Relaxed structures: Immm LiC(011) on Cc Cu2GeS3(010)

3 cells of LiC(011) on 1 of Cu2GeS3(010), with [3-11] along [100]; the film is strained by +3.6% and −2.8% in the plane and −1.2% along its normal. The learned potential PET-MAD placed the film on the substrate, for up to three pairs of terminations. DFT then relaxed up to 6 Å on each side of the interface, with the rest of the substrate held and the rest of the film rigid, and the same atoms of each slab alone.

The interface (36 C, 16 Cu, 8 Ge, 36 Li and 24 S atoms), relaxed in r2SCAN+rVV10:
120
Lattice="6.4006 0 0 2.0957 6.0674 0 0 0 56" pbc="T T F"
S 4.347 5.29 6.992
S 6.481 2.336 7.085
Ge 4.618 3.259 7.672
Cu 0.426 0.239 7.779
S 3.253 2.242 9.04
Cu 5.266 6.007 8.983
Cu 1.083 2.986 9.063
S 7.461 5.287 9.133
Cu 4.253 3.042 10.943
S 4.297 5.325 10.942
Ge 2.177 5.94 10.912
S 6.411 2.219 10.958
S 3.251 2.277 12.831
S 7.448 5.258 12.809
Cu 5.296 6.067 12.838
Ge 1.139 2.917 12.864
S 6.424 2.263 14.65
Cu 4.281 3.032 14.704
S 4.271 5.297 14.712
Cu 2.129 6.066 14.658
Cu 1.048 3.033 16.524
S 7.499 5.311 16.531
Ge 5.387 5.951 16.498
S 3.2 2.224 16.553
S 6.451 2.277 18.416
Ge 4.34 2.917 18.449
S 4.248 5.258 18.394
Cu 2.096 6.067 18.423
S 3.224 2.263 20.235
Cu 5.329 6.066 20.243
Cu 1.081 3.032 20.289
S 7.472 5.297 20.297
S 6.4 2.224 22.138
Cu 4.249 3.033 22.109
S 4.299 5.311 22.116
Ge 2.187 5.951 22.083
S 3.278 2.176 23.944
S 7.439 5.201 23.963
Ge 1.187 2.86 24.053
Cu 5.282 5.971 24.065
Cu 4.351 2.863 25.792
Cu 2.13 6.01 25.779
S 6.515 2.2 25.89
S 4.21 5.114 25.876
S 7.439 5.183 27.62
Ge 5.299 5.855 27.626
S 3.404 2.001 27.661
Cu 1.192 2.824 27.85
Li 5.763 1.19 28.859
C 4.585 5.149 29.362
C 1.054 2.596 29.751
Li 6.759 4.694 29.835
Li 3.419 2.832 29.855
C 4.401 4.743 30.529
C 4.537 1.242 30.789
C 5.34 0.3 30.92
C 1.44 2.82 30.928
Li 2.533 0.818 31.307
Li 5.754 2.755 31.456
Li 2.307 4.811 31.46
Li 5.186 0.452 33.079
Li 1.654 2.543 33.085
Li 4.504 4.516 33.063
C 2.857 0.669 33.558
C 5.736 2.771 33.597
C 2.201 4.802 33.591
C 3.405 0 34.465
C 6.237 2.022 34.465
C 2.668 4.045 34.465
Li 1.124 0.253 34.928
Li 3.956 2.276 34.928
Li 6.788 4.298 34.928
Li 6.409 1.807 36.635
Li 2.841 3.829 36.635
Li 5.673 5.852 36.635
C 1.3 0.035 37.099
C 4.132 2.058 37.099
C 6.964 4.08 37.099
C 4.602 1.32 37.993
C 7.434 3.342 37.993
C 3.865 5.365 37.993
Li 2.321 1.573 38.456
Li 5.153 3.595 38.456
Li 7.986 5.618 38.456
Li 4.774 1.104 40.164
Li 1.206 3.127 40.164
Li 4.038 5.149 40.164
C 2.497 1.355 40.627
C 5.329 3.377 40.627
C 8.161 5.4 40.627
C 2.967 0.617 41.522
C 5.799 2.639 41.522
C 2.23 4.662 41.522
Li 0.686 0.87 41.985
Li 3.518 2.893 41.985
Li 6.351 4.915 41.985
Li 3.139 0.401 43.692
Li 5.971 2.424 43.692
Li 2.403 4.447 43.692
C 0.862 0.652 44.155
C 3.694 2.675 44.155
C 6.526 4.697 44.155
C 4.195 1.947 45.036
C 7.027 3.969 45.036
C 3.459 5.992 45.036
Li 5.46 0.17 45.51
Li 1.891 2.193 45.51
Li 4.723 4.215 45.51
Li 4.342 1.729 47.222
Li 7.174 3.751 47.222
Li 3.605 5.774 47.222
C 2.033 1.985 47.703
C 4.865 4.008 47.703
C 7.697 6.03 47.703
C 2.567 1.22 48.531
C 5.399 3.243 48.531
C 1.831 5.265 48.531
Li 6.626 1.519 48.906
Li 3.058 3.542 48.906
Li 5.89 5.564 48.906

The strained slab of Immm LiC(011) alone (36 C and 36 Li atoms), relaxed in r2SCAN+rVV10:
72
Lattice="6.4006 0 0 2.0957 6.0674 0 0 0 33.6" pbc="T T F"
Li 0.519 0.843 7.19
Li 3.351 2.865 7.19
Li 6.183 4.888 7.19
C 4.569 1.149 7.573
C 7.401 3.171 7.573
C 3.833 5.193 7.573
C 5.113 0.377 8.393
C 1.545 2.399 8.393
C 4.377 4.422 8.393
Li 2.792 0.642 8.887
Li 5.624 2.664 8.887
Li 2.055 4.687 8.887
Li 5.247 0.183 10.584
Li 1.678 2.206 10.584
Li 4.51 4.228 10.584
C 2.941 0.428 11.058
C 5.773 2.451 11.058
C 2.205 4.473 11.059
C 6.274 1.727 11.946
C 2.706 3.749 11.946
C 5.538 5.772 11.946
Li 3.994 1.98 12.409
Li 6.826 4.003 12.409
Li 3.257 6.025 12.409
Li 6.447 1.512 14.116
Li 2.878 3.534 14.116
Li 5.71 5.556 14.116
C 4.169 1.762 14.579
C 7.001 3.785 14.579
C 3.433 5.807 14.579
C 4.639 1.024 15.474
C 1.071 3.047 15.474
C 3.903 5.069 15.474
Li 2.359 1.278 15.937
Li 5.191 3.3 15.937
Li 8.023 5.322 15.937
Li 4.812 0.809 17.645
Li 1.243 2.831 17.645
Li 4.075 4.854 17.645
C 2.534 1.06 18.108
C 5.366 3.082 18.108
C 1.798 5.105 18.108
C 3.004 0.322 19.003
C 5.836 2.344 19.003
C 2.268 4.367 19.003
Li 0.724 0.575 19.466
Li 3.556 2.597 19.466
Li 6.388 4.62 19.466
Li 3.177 0.106 21.173
Li 6.009 2.129 21.173
Li 2.44 4.151 21.173
C 0.899 0.357 21.636
C 3.731 2.38 21.636
C 6.564 4.402 21.636
C 4.232 1.651 22.516
C 7.065 3.674 22.516
C 3.496 5.696 22.516
Li 1.929 1.897 22.991
Li 4.761 3.92 22.991
Li 7.593 5.942 22.991
Li 4.379 1.433 24.703
Li 7.211 3.456 24.703
Li 3.643 5.478 24.703
C 2.07 1.69 25.184
C 4.902 3.712 25.184
C 7.734 5.735 25.184
C 2.604 0.925 26.011
C 5.437 2.947 26.011
C 1.868 4.97 26.011
Li 6.664 1.224 26.387
Li 3.095 3.246 26.387
Li 5.927 5.269 26.387
